Relaxed structures from a DFT study of the intrinsic stacking fault on (111) in a random zinc-blende In0.5Al0.5P alloy

They can include metastable forms and reference structures, such as a clean host or a free molecule. Learned potentials proposed many of the starting structures, and made any amorphous part.

The alloy (36 Al, 36 In and 72 P atoms), relaxed in r2SCAN:
144
Lattice="12.0593 -6.9624 0 0 13.9249 0 -2.0099 1.1604 19.7161" pbc="T T T"
In 8.017 9.259 0.345
In 5.987 -1.16 0.41
In 10.095 -1.191 0.426
Al 2.084 -1.11 0.411
Al 0.059 2.348 0.375
Al 3.976 2.346 0.421
Al 2.057 5.798 0.444
In 10.05 5.772 0.422
Al 4.032 9.242 0.425
In 8.001 2.33 0.461
Al 5.911 5.79 0.487
In 0.039 9.292 0.467
P 2.188 -1.113 2.789
P 4.134 2.263 2.82
P 0.009 2.374 2.753
P 4.057 9.139 2.81
P 5.843 5.7 2.874
P 1.971 5.961 2.853
P 8.049 9.258 2.868
P 6.099 -1.046 2.973
P 10.05 -0.978 2.971
P 8.008 2.33 3.031
P 10.028 5.632 2.965
P -0.142 9.281 3.002
In 0.044 -0.011 3.638
Al 4.09 0.026 3.648
In 10.047 -3.402 3.72
In 2.081 3.531 3.66
Al 6.005 3.463 3.691
Al 3.974 6.937 3.72
In 7.943 6.878 3.731
Al -0.001 7.036 3.726
In 2.036 10.42 3.667
In 6.02 -3.473 3.757
Al 8.065 0.061 3.778
Al 9.974 3.427 3.799
P 4.055 -0.032 6.016
P 5.993 3.581 6.085
P 0.033 7.147 6.119
P 9.963 -3.406 6.242
P -0.01 0.006 6.167
P 8.17 -0.049 6.168
P 9.877 3.433 6.183
P 2.131 3.577 6.2
P 3.987 6.978 6.156
P 2.053 10.339 6.193
P 7.857 6.874 6.273
P 6.153 10.336 6.291
Al 8.025 -2.295 6.998
In 2.065 1.173 7.024
In 6.069 1.178 6.968
Al 10.082 1.182 6.96
Al 7.942 4.613 6.975
In 0.016 4.748 6.969
Al 4.074 4.697 6.956
Al 2.037 8.13 6.987
Al 5.95 8.074 7.034
In 9.951 8.107 6.999
In -0.033 11.533 6.995
In 4.077 -2.35 7.063
P 10.201 1.267 9.347
P 4.133 4.535 9.347
P 7.898 -2.223 9.365
P 7.9 4.67 9.357
P 5.855 8.055 9.428
P 2.041 8.266 9.396
P 5.942 1.073 9.525
P 0.024 4.677 9.481
P 9.998 8.118 9.512
P 0.137 11.566 9.529
P 4.049 -2.337 9.615
P 2.134 1.06 9.57
Al 5.973 5.79 10.199
In 2.124 5.852 10.22
Al 5.996 -1.167 10.314
In 9.997 -1.106 10.276
In 0.03 2.302 10.308
Al 4.046 2.297 10.252
In 8.052 2.296 10.269
In 10.035 5.719 10.271
Al 0.07 9.317 10.267
Al 4.003 9.297 10.297
In 7.916 9.324 10.303
Al 2.075 12.714 10.313
P 4.009 2.317 12.621
P 5.926 5.857 12.584
P 6.142 -1.22 12.701
P 2.128 5.888 12.744
P 4.051 9.308 12.715
P 0.032 9.383 12.684
P 2.026 12.636 12.672
P 9.945 -1.193 12.819
P 8.177 2.211 12.818
P -0.165 2.389 12.825
P 10.002 5.644 12.796
P 7.996 -4.509 12.864
In 6.071 3.483 13.532
In -0.002 6.981 13.541
Al 4.051 7.025 13.471
Al 2.05 10.411 13.492
Al 6.002 -3.44 13.58
Al 9.98 -3.424 13.624
In 4.049 -0.041 13.56
Al 8.022 -0.048 13.588
Al 10.091 3.419 13.565
In 1.981 3.504 13.598
In 7.992 6.971 13.561
In -0.004 13.884 13.564
P 4.043 6.927 15.83
P 10.013 3.506 15.944
P 2.14 10.495 15.881
P 6.014 -3.348 15.987
P 10.022 -3.342 16.014
P 7.896 -0.07 15.975
P 4.004 0.038 16.13
P 0.135 0.071 16.083
P 1.892 3.421 16.137
P 6.114 3.389 16.08
P 0.014 6.829 16.067
P 8.056 6.837 16.091
Al 4.019 -2.273 16.803
Al 8.018 -2.3 16.797
Al 6.016 1.125 16.819
In 10.001 1.112 16.816
Al 8.055 4.572 16.802
In 2.049 8.126 16.838
In 6.006 8.142 16.829
In 10.081 -5.753 16.883
Al 2.036 1.185 16.899
Al -0.03 4.619 16.917
In 4.016 4.615 16.872
In 0.058 11.599 16.868
P 8.148 -2.416 19.189
P 6.04 1.141 19.191
P 8.055 4.595 19.169
P 3.89 11.541 19.197
P 1.929 1.275 19.283
P 0.012 4.676 19.345
P -1.861 8.068 19.343
P -1.895 1.218 19.434
P 3.878 4.714 19.413
P 5.864 7.996 19.366
P 1.992 8.129 19.402
P 0.137 11.679 19.425

The alloy (36 Al, 36 In and 72 P atoms), relaxed in r2SCAN:
144
Lattice="12.0593 -6.9624 0 0 13.9249 0 0 -2.3208 19.7129" pbc="T T T"
In 7.983 -4.596 0.433
Al 2.104 -1.153 0.405
Al 6.005 -1.139 0.379
In 0.047 2.343 0.432
Al 4.051 2.328 0.438
Al 7.942 2.285 0.414
In 10.028 5.725 0.373
In 2.064 5.79 0.433
Al 4.097 9.333 0.412
In 9.962 -1.162 0.463
In 12.053 2.319 0.456
Al 6.023 5.767 0.468
P 6.161 -1.221 2.787
P 2.044 -1.126 2.777
P 7.863 2.206 2.821
P 3.968 2.478 2.847
P 6.055 5.655 2.841
P 4.209 9.329 2.79
P 10.058 5.745 2.894
P 8.113 -4.516 2.991
P 10.006 -1.153 3.03
P 12.038 2.164 2.989
P 0.003 2.518 2.978
P 1.877 5.789 2.98
Al 6.104 -3.447 3.652
In 4.112 0.046 3.653
Al 8.015 -0.016 3.684
In 0.005 0.076 3.695
Al 5.987 3.44 3.701
Al 2.011 3.559 3.739
In 4.036 6.94 3.677
In 2.068 10.422 3.662
Al 10.078 -3.414 3.792
Al 11.988 -0.06 3.775
In 9.939 3.375 3.757
In 8.033 6.969 3.751
P 6.062 -3.509 6.018
P 8.001 0.103 6.079
P 6.001 3.489 6.144
P 2.045 3.663 6.128
P 11.975 -6.886 6.225
P 10.184 -3.531 6.178
P 11.889 -0.054 6.168
P 4.148 0.095 6.194
P 4.058 6.856 6.201
P 2.002 10.443 6.185
P 9.862 3.386 6.29
P 8.165 6.855 6.289
Al 10.039 -5.781 6.998
In 4.074 -2.306 7.029
In 8.08 -2.301 6.962
Al 9.954 1.124 6.975
Al 6.085 1.216 6.958
In 2.028 1.261 6.967
Al 4.052 4.644 6.986
Al 7.954 4.593 7.034
In 11.959 4.63 6.993
Al 0.036 4.664 6.964
In 1.97 8.044 7.005
In 6.088 8.094 7.057
P 6.141 1.057 9.347
P 9.91 -5.706 9.366
P 9.912 1.189 9.358
P 7.86 4.574 9.427
P 0.154 4.752 9.352
P 4.047 4.783 9.397
P 7.954 -2.407 9.517
P 2.032 1.197 9.48
P 12.005 4.642 9.508
P 2.142 8.086 9.537
P 4.142 -2.419 9.573
P 6.056 8.106 9.609
Al 6.059 -1.184 10.242
Al 7.983 2.308 10.198
In 4.132 2.37 10.227
Al 8.004 -4.648 10.301
In 12.007 -4.585 10.282
In 2.037 -1.177 10.311
In 10.062 -1.184 10.268
In 12.043 2.244 10.277
Al 2.081 5.837 10.277
Al 6.008 5.814 10.296
In 9.922 5.84 10.304
Al 4.085 9.234 10.31
P 6.03 -1.17 12.607
P 7.936 2.37 12.583
P 8.15 -4.704 12.686
P 6.056 5.819 12.714
P 2.041 5.908 12.697
P 4.041 9.154 12.669
P 11.953 -4.668 12.829
P 10.192 -1.267 12.814
P 1.845 -1.089 12.828
P 12.019 2.172 12.802
P 4.137 2.401 12.753
P 10 5.925 12.867
In 8.085 -0.003 13.527
Al 6.062 3.537 13.477
Al 4.065 6.934 13.499
Al 11.98 -6.905 13.619
In 6.063 -3.52 13.552
Al 10.018 -3.523 13.581
In 4.006 0.008 13.588
In 2.011 3.506 13.554
In 9.998 3.478 13.573
Al 0.037 6.913 13.573
Al 8.003 7.003 13.565
In 2.022 10.408 13.57
P 6.063 3.441 15.838
P 4.16 7.031 15.889
P 12.015 -6.819 16.007
P 9.869 -3.536 15.965
P 12.005 0.039 15.954
P 8.008 7.107 15.965
P 6.013 -3.43 16.12
P 3.927 -0.08 16.124
P 8.118 -0.101 16.073
P 10.053 3.341 16.108
P 2.028 3.366 16.084
P 2.166 10.52 16.091
Al 10.001 -5.765 16.769
In 11.979 -2.369 16.78
Al 1.998 1.12 16.845
Al 10.034 1.074 16.846
In 4.083 4.661 16.841
In 8.02 4.688 16.823
Al 6.039 8.202 16.811
In 0.033 11.645 16.847
Al 4.065 -2.302 16.947
Al 8 -2.344 16.861
In 6.035 1.125 16.882
In 2.064 8.118 16.861
P 10.042 -5.818 19.151
P 9.907 1.013 19.234
P 2.159 1.098 19.223
P 5.931 8.233 19.217
P 12.045 -2.357 19.298
P 7.895 -2.267 19.261
P 4.049 -2.279 19.364
P 6.007 1.178 19.432
P 7.912 4.597 19.361
P 4.164 4.733 19.404
P 2.129 8.161 19.417
P 0.119 11.519 19.38

The alloy (36 Al, 36 In and 72 P atoms), relaxed in r2SCAN:
144
Lattice="12.0593 -6.9624 0 0 13.9249 0 2.0099 1.1604 19.7143" pbc="T T T"
Al 6.095 -1.125 0.347
In 12.023 -4.669 0.365
In 9.974 -1.173 0.442
Al 4.083 2.321 0.384
Al 8.03 2.338 0.413
In 2.083 5.777 0.434
Al 9.931 5.757 0.437
Al 8.028 9.258 0.381
In 2.037 12.751 0.431
In 11.978 2.342 0.505
Al 6.081 5.818 0.503
In 4.099 9.288 0.458
P 6.205 -1.124 2.739
P 4.029 2.348 2.76
P 8.175 2.254 2.814
P 9.858 5.684 2.839
P 8.063 9.145 2.776
P 12.059 -4.666 2.884
P 5.987 5.961 2.895
P 10.108 -1.055 2.996
P 2.024 5.985 2.982
P 3.895 9.278 2.996
P 1.998 12.605 2.972
P 12.018 2.338 3.063
Al 8.098 0.017 3.64
In 6.107 3.514 3.648
In 4.08 -0.027 3.652
Al 10.021 3.467 3.71
In 2.012 3.555 3.719
Al 8 6.942 3.705
In 11.954 6.869 3.718
In 6.06 10.426 3.668
In 10.022 -3.483 3.761
Al 12.087 0.057 3.778
Al 4.02 7.043 3.751
Al 1.946 10.392 3.788
P 8.061 -0.033 6.01
P 10.009 3.587 6.096
P 8.013 6.983 6.146
P 4.052 7.15 6.137
P 12.192 -0.05 6.169
P 4.019 0 6.177
P 1.927 3.555 6.242
P 6.15 3.575 6.193
P 6.077 10.341 6.193
P 1.845 10.395 6.177
P 10.171 -3.59 6.294
P 11.876 6.872 6.264
Al 12.047 -2.297 6.994
In 1.913 1.141 6.99
In 6.084 1.178 7.037
In 10.083 1.173 6.954
Al 11.967 4.614 6.971
In 4.039 4.746 6.974
Al 8.086 4.702 6.953
Al 2.041 8.148 6.969
Al 6.061 8.132 6.988
Al 9.971 8.073 7.032
In 3.99 11.528 7.003
In 8.098 -2.346 7.066
P 8.142 4.537 9.343
P 11.916 -2.223 9.361
P 11.923 4.672 9.352
P 9.872 8.054 9.424
P 2.16 8.232 9.357
P 6.056 8.267 9.399
P 9.954 1.071 9.511
P 1.96 1.157 9.506
P 4.042 4.681 9.488
P 4.157 11.566 9.536
P 8.063 -2.336 9.617
P 6.148 1.064 9.581
Al 8.066 2.299 10.248
Al 9.99 5.785 10.184
In 6.141 5.855 10.234
In 11.936 -4.602 10.295
Al 6.093 -1.207 10.32
Al 10.014 -1.166 10.305
In 4.044 2.308 10.32
In 12.062 2.296 10.259
In 1.952 5.857 10.284
Al 4.09 9.32 10.281
Al 8.02 9.294 10.293
In 1.997 12.686 10.272
P 8.043 2.316 12.617
P 9.943 5.845 12.564
P 6.047 -1.28 12.68
P 10.164 -1.223 12.689
P 8.071 9.3 12.709
P 4.054 9.395 12.704
P 12.191 2.21 12.806
P 3.858 2.408 12.841
P 1.901 5.774 12.831
P 6.151 5.894 12.761
P 1.974 12.618 12.796
P 12.018 -4.514 12.854
In 10.098 3.485 13.54
Al 8.088 7.019 13.474
In 12.001 6.961 13.533
Al 6.087 10.421 13.503
Al 10.019 -3.446 13.556
In 4.024 -0.02 13.58
In 8.08 -0.041 13.556
Al 12.031 -0.044 13.591
Al 1.927 3.542 13.637
In 6.024 3.503 13.602
In 4.014 6.989 13.551
Al 2.032 10.39 13.556
P 8.103 6.918 15.836
P 1.922 10.479 15.93
P 6.192 10.516 15.894
P 10.025 -3.355 15.953
P 11.889 -0.062 15.979
P 1.953 3.617 16.033
P 8.039 0.04 16.124
P 4.158 0.092 16.106
P 5.95 3.416 16.141
P 10.138 3.393 16.09
P 4.026 6.841 16.08
P 12.041 6.82 16.056
Al 8.088 -2.254 16.835
Al 11.989 -2.293 16.795
In 1.934 8.087 16.797
In 6.1 8.124 16.783
In 4.052 11.585 16.775
Al 10.025 1.146 16.856
In 1.992 1.178 16.854
Al 6.089 1.177 16.921
Al 4.001 4.597 16.858
In 8.063 4.622 16.923
Al 12.045 4.592 16.86
In 10.046 8.165 16.858
P 11.927 -2.38 19.192
P 9.966 1.271 19.247
P 4.128 4.539 19.238
P 8.167 -2.24 19.256
P 6.153 1.213 19.315
P 11.922 4.688 19.264
P 2.002 8.101 19.321
P 6.211 8.065 19.323
P 4.022 11.542 19.295
P 13.917 7.992 19.387
P 10.017 8.13 19.413
P 8.068 4.692 19.489

The alloy (36 Al, 36 In and 72 P atoms), relaxed in r2SCAN:
144
Lattice="12.0593 -6.9624 0 0 13.9249 0 0 -2.3208 19.7119" pbc="T T T"
In 10.018 -5.761 0.391
Al 4.082 -2.31 0.38
In 7.963 -2.326 0.41
Al 2.115 1.207 0.427
Al 6.022 1.181 0.414
In 9.964 1.186 0.424
In 0.034 4.594 0.432
Al 4.066 4.567 0.428
Al 7.966 4.635 0.414
In 12.057 4.676 0.391
In 2.057 8.078 0.446
Al 6.003 8.114 0.416
P 4.16 -2.357 2.769
P 6.21 1.222 2.812
P 2.063 1.312 2.82
P 4.03 4.484 2.824
P 7.907 4.6 2.802
P 6 8.259 2.792
P 10.005 -5.604 2.917
P 12.008 4.657 2.92
P 8.068 -2.301 2.994
P 10.038 0.997 2.96
P 0.005 4.617 3.002
P 1.859 7.999 2.975
In 12.054 -6.857 3.692
Al 6.077 -3.459 3.65
In 4.117 0.04 3.655
Al 8.043 -0.015 3.716
Al 6.016 3.445 3.688
Al 2.028 3.527 3.705
In 4.03 6.894 3.672
In 8.007 6.981 3.712
In 2.053 10.429 3.68
Al 10.066 -3.412 3.776
Al 11.99 -0.083 3.767
In 9.953 3.416 3.754
P 6.062 -3.531 6.024
P 8.009 0.099 6.11
P 6.004 3.484 6.141
P 2.045 3.668 6.105
P 11.975 -6.868 6.229
P 10.176 -3.522 6.171
P 11.887 -0.05 6.165
P 4.147 0.087 6.202
P 4.064 6.831 6.201
P 2.006 10.446 6.207
P 9.874 3.401 6.292
P 8.164 6.851 6.259
Al 10.029 -5.773 6.984
In 4.083 -2.313 7.043
In 8.071 -2.309 6.976
Al 9.962 1.136 6.977
Al 6.085 1.212 6.962
In 2.032 1.268 6.966
Al 4.052 4.627 6.99
Al 7.956 4.595 7.025
In 11.967 4.648 7.001
Al 0.034 4.666 6.951
In 1.979 8.037 6.998
In 6.088 8.076 7.06
P 0.154 4.749 9.34
P 9.902 -5.706 9.354
P 6.141 1.054 9.355
P 9.918 1.195 9.358
P 7.861 4.575 9.42
P 4.046 4.773 9.4
P 7.951 -2.41 9.529
P 2.035 1.2 9.479
P 12.008 4.645 9.514
P 2.145 8.078 9.535
P 4.147 -2.422 9.586
P 6.055 8.098 9.611
Al 7.986 2.31 10.195
In 4.133 2.366 10.241
Al 8.001 -4.653 10.305
In 12.002 -4.586 10.267
In 2.04 -1.174 10.312
Al 6.06 -1.184 10.261
In 10.065 -1.181 10.258
In 12.05 2.246 10.276
Al 2.078 5.831 10.276
Al 6.008 5.807 10.294
In 9.922 5.844 10.298
Al 4.085 9.227 10.315
P 6.03 -1.169 12.629
P 7.943 2.376 12.581
P 8.145 -4.704 12.689
P 6.059 5.816 12.71
P 2.036 5.905 12.697
P 4.038 9.15 12.675
P 11.95 -4.661 12.812
P 10.192 -1.261 12.803
P 1.847 -1.081 12.829
P 12.022 2.178 12.802
P 4.139 2.402 12.767
P 10.004 5.936 12.858
In 8.092 0.004 13.531
Al 6.071 3.537 13.478
Al 4.064 6.922 13.496
Al 11.983 -6.892 13.612
In 6.058 -3.529 13.567
Al 10.017 -3.518 13.567
In 4.003 0.009 13.608
In 2.005 3.502 13.553
In 10.003 3.494 13.565
Al 0.031 6.917 13.572
Al 8.005 7 13.564
In 2.021 10.416 13.573
P 6.079 3.437 15.839
P 9.869 -3.529 15.947
P 4.158 6.997 15.885
P 12.018 -6.798 15.998
P 11.99 0.047 15.955
P 8.012 7.093 15.964
P 6.006 -3.463 16.14
P 3.921 -0.086 16.148
P 8.134 -0.093 16.079
P 2.015 3.356 16.084
P 10.067 3.374 16.099
P 2.161 10.523 16.095
Al 9.997 -5.754 16.75
In 11.975 -2.363 16.774
Al 7.994 -2.348 16.831
Al 10.036 1.123 16.846
In 4.077 4.624 16.833
In 8.029 4.683 16.847
In 2.066 8.11 16.82
Al 6.038 8.155 16.816
In 0.042 11.678 16.846
Al 1.992 1.122 16.873
In 6.04 1.118 16.867
Al 4.066 -2.316 16.954
P 10.016 -5.756 19.119
P 7.89 -2.27 19.206
P 9.926 1.256 19.229
P 5.911 8.018 19.212
P 12.03 -2.31 19.286
P 2.146 1.108 19.263
P 4.059 -2.322 19.365
P 0.143 -2.187 19.375
P 6.03 1.138 19.41
P 4.146 4.515 19.391
P 7.915 4.586 19.391
P 2.136 8.163 19.356

The alloy (36 Al, 36 In and 72 P atoms), relaxed in r2SCAN:
144
Lattice="12.0593 -6.9624 0 0 13.9249 0 2.0099 1.1604 19.7158" pbc="T T T"
In 7.949 -2.315 0.328
In 12.087 -2.34 0.36
Al 2.095 1.176 0.398
Al 6.015 1.161 0.391
Al 4.069 4.625 0.434
In 12.067 4.645 0.418
Al 8.028 4.659 0.433
Al 6.005 8.065 0.436
In 9.995 8.118 0.405
Al 4.023 11.588 0.392
In 9.977 1.219 0.475
In 2.082 8.104 0.487
P 6.163 1.114 2.773
P 1.984 1.187 2.772
P 8.226 4.714 2.829
P 4.048 4.784 2.824
P 6.041 7.98 2.831
P 3.874 11.485 2.785
P 8.011 -2.198 2.873
P 12.015 -2.15 2.895
P 9.904 8.096 2.939
P 10.069 1.188 3.042
P 12.056 4.469 2.958
P 2.021 8.105 3.039
In 4.045 -0.036 3.624
In 6.119 3.52 3.639
Al 8.076 0.023 3.671
Al 10.057 3.477 3.74
In 1.997 3.558 3.689
Al 8.007 6.927 3.732
In 12.01 6.904 3.715
Al 4.041 7.006 3.706
Al 1.97 10.381 3.734
In 6.002 10.392 3.666
In 10.027 -3.445 3.777
Al 12.076 0.053 3.768
P 8.067 -0.045 6.04
P 10.024 3.588 6.128
P 4.058 7.141 6.106
P 1.856 10.404 6.139
P 4.004 -0.008 6.16
P 12.187 -0.047 6.167
P 1.922 3.562 6.224
P 6.157 3.566 6.192
P 8.006 6.962 6.172
P 6.055 10.314 6.195
P 10.175 -3.582 6.307
P 11.902 6.886 6.264
Al 2.048 8.152 6.934
Al 12.048 -2.289 7.001
In 1.926 1.159 7.005
In 6.074 1.166 7.027
In 10.085 1.173 6.978
Al 11.989 4.625 6.964
In 4.04 4.74 6.958
Al 8.09 4.687 6.975
Al 6.054 8.11 6.998
Al 9.979 8.07 7.022
In 3.987 11.527 7.008
In 8.08 -2.366 7.066
P 11.933 4.678 9.347
P 2.163 8.237 9.328
P 11.922 -2.218 9.367
P 8.147 4.531 9.365
P 9.88 8.053 9.418
P 6.056 8.258 9.406
P 9.961 1.072 9.532
P 1.966 1.169 9.517
P 4.044 4.684 9.473
P 4.156 11.566 9.539
P 8.064 -2.345 9.616
P 6.149 1.061 9.574
In 6.14 5.847 10.243
Al 9.999 5.788 10.19
In 11.936 -4.598 10.301
Al 6.096 -1.211 10.316
Al 10.012 -1.17 10.309
In 4.055 2.315 10.32
Al 8.065 2.291 10.263
In 12.074 2.302 10.254
In 1.96 5.868 10.272
Al 4.086 9.315 10.272
Al 8.024 9.286 10.292
In 1.999 12.693 10.273
P 8.034 2.303 12.635
P 9.95 5.853 12.573
P 6.048 -1.29 12.674
P 10.156 -1.223 12.694
P 8.071 9.292 12.707
P 4.044 9.383 12.692
P 12.194 2.217 12.801
P 3.862 2.405 12.836
P 1.902 5.78 12.817
P 6.142 5.879 12.77
P 1.971 12.622 12.795
P 12.015 -4.506 12.862
In 10.095 3.486 13.53
Al 8.076 7.011 13.475
Al 6.075 10.405 13.481
Al 10.012 -3.443 13.565
In 8.07 -0.055 13.582
In 4.029 -0.026 13.567
Al 12.03 -0.038 13.577
In 6.019 3.492 13.628
Al 1.937 3.551 13.621
In 4.012 6.983 13.563
In 12.01 6.972 13.554
Al 2.036 10.396 13.555
P 8.081 6.911 15.835
P 1.935 10.497 15.93
P 6.169 10.488 15.866
P 10.017 -3.345 15.967
P 11.893 -0.05 15.961
P 1.98 3.64 16.01
P 4.17 0.085 16.087
P 10.139 3.4 16.078
P 4.019 6.838 16.095
P 12.072 6.854 16.084
P 8.027 0.013 16.159
P 5.948 3.399 16.172
Al 8.036 -2.299 16.84
Al 12.012 -2.286 16.755
Al 10.019 1.145 16.828
In 2.042 1.222 16.846
Al 12.048 4.606 16.833
In 1.93 8.106 16.786
In 6.083 8.12 16.809
In 10.032 8.164 16.821
In 4.068 11.591 16.786
Al 4.014 4.602 16.892
In 8.06 4.612 16.919
Al 6.079 1.157 16.955
P 12.023 -2.311 19.125
P 9.926 1.24 19.197
P 11.951 4.739 19.214
P 4.17 4.586 19.287
P 1.992 8.181 19.302
P 7.891 11.474 19.25
P 4.125 11.631 19.311
P 6.062 1.136 19.36
P 2.132 1.263 19.377
P 6.145 8.019 19.355
P 9.914 8.058 19.354
P 8.059 4.636 19.48

The alloy (36 Al, 36 In and 72 P atoms), relaxed in r2SCAN:
144
Lattice="12.0593 -6.9624 0 0 13.9249 0 -2.0099 1.1604 19.7109" pbc="T T T"
In 7.94 -2.301 0.324
Al 4.055 -2.295 0.378
Al 2.134 1.17 0.406
In 0.04 4.621 0.399
Al 4.092 4.609 0.436
Al 7.996 4.613 0.431
In 2.092 8.069 0.449
Al 5.97 8.083 0.424
In 10.013 8.132 0.395
In -0.016 11.61 0.416
Al 6.006 1.169 0.45
In 9.967 1.216 0.463
P 4.01 -2.2 2.764
P 2.154 1.128 2.788
P 8.054 4.476 2.826
P 4.189 4.708 2.833
P 5.874 8.091 2.809
P 10.001 -5.768 2.921
P 8 -2.142 2.865
P 6.068 1.173 2.881
P 0.034 4.773 2.948
P 10.048 1.153 3.02
P 2.027 7.961 2.983
P -0.153 11.479 2.952
Al 4.088 0.017 3.612
Al 6.059 3.461 3.647
In 6.007 -3.459 3.72
In 10.012 -3.382 3.746
In 0.039 -0.016 3.672
Al 8.044 0.06 3.735
In 2.116 3.513 3.699
Al 4.02 6.919 3.747
In 7.941 6.883 3.698
In 2.027 10.404 3.686
Al 9.971 3.417 3.759
Al -0.004 7.009 3.756
P 4.063 -0.048 5.993
P 8.158 -0.048 6.141
P 6.013 3.576 6.059
P 0.023 7.154 6.146
P -0.006 0.006 6.201
P 9.873 3.44 6.157
P 2.144 3.567 6.237
P 4.004 6.96 6.18
P 2.054 10.33 6.214
P 9.95 -3.389 6.27
P 7.862 6.873 6.251
P 6.155 10.333 6.263
Al 10.064 1.19 6.949
Al 8.008 -2.284 6.997
In 2.082 1.157 7.036
In 6.064 1.176 6.956
Al 7.948 4.617 6.962
In 0.019 4.747 6.981
Al 4.096 4.681 6.965
Al 2.043 8.119 6.997
Al 5.961 8.074 7.027
In 9.947 8.115 6.999
In -0.037 11.526 7.003
In 4.083 -2.356 7.061
P 10.192 1.273 9.338
P 7.905 4.677 9.345
P 7.889 -2.216 9.364
P 4.14 4.532 9.357
P 5.862 8.061 9.421
P 2.038 8.259 9.406
P 5.939 1.073 9.515
P 0.024 4.682 9.493
P 9.995 8.125 9.514
P 0.13 11.562 9.537
P 2.136 1.057 9.58
P 4.047 11.585 9.611
In 2.129 5.847 10.236
Al 5.981 5.794 10.192
Al 5.99 -1.165 10.311
In 9.99 -1.098 10.273
In 0.03 2.304 10.311
Al 4.05 2.294 10.258
In 8.047 2.303 10.258
In 10.034 5.726 10.274
Al 0.063 9.312 10.272
Al 4.004 9.292 10.292
In 7.916 9.332 10.306
Al 2.074 12.709 10.312
P 4.018 2.306 12.627
P 5.937 5.858 12.574
P 6.138 -1.224 12.695
P 4.052 9.297 12.71
P 0.025 9.382 12.693
P 2.029 12.632 12.671
P 9.937 -1.184 12.819
P 8.178 2.218 12.803
P -0.161 2.397 12.83
P 10.008 5.659 12.799
P 2.13 5.884 12.764
P 7.998 -4.503 12.867
In 6.077 3.488 13.522
Al 4.065 7.015 13.473
Al 2.053 10.406 13.484
Al 5.995 -3.444 13.573
Al 9.979 -3.412 13.625
In 4.051 -0.052 13.57
Al 8.008 -0.036 13.58
Al 10.079 3.435 13.562
In 1.995 3.494 13.607
In -0.008 6.979 13.553
In 7.992 6.978 13.565
In 0.009 13.893 13.569
P 4.072 6.909 15.833
P 9.98 3.535 15.941
P 2.141 10.488 15.87
P 6 -3.353 15.977
P 10.017 -3.32 16.015
P 7.86 -0.047 15.963
P 4.007 0.014 16.142
P 0.152 0.08 16.09
P 1.915 3.402 16.148
P 6.119 3.4 16.066
P -0.009 6.835 16.086
P 8.051 6.862 16.098
Al 4.017 -2.296 16.825
Al 7.991 -2.279 16.761
In 9.962 1.136 16.781
Al 5.986 1.153 16.83
Al 8.025 4.607 16.825
In 2.063 8.108 16.783
In 0.051 11.593 16.821
In 10.091 -5.737 16.852
Al 2.065 1.166 16.93
Al -0.008 4.604 16.896
In 4.032 4.599 16.891
In 6.008 8.159 16.86
P 8.008 -2.292 19.132
P 5.884 1.254 19.205
P 7.92 4.734 19.199
P 3.874 11.483 19.227
P 2.065 1.154 19.327
P 10.021 1.206 19.295
P 0.156 4.585 19.298
P 2.133 7.994 19.323
P -1.865 1.268 19.383
P 4.029 4.611 19.443
P 5.889 8.05 19.408
P 0.115 11.636 19.359
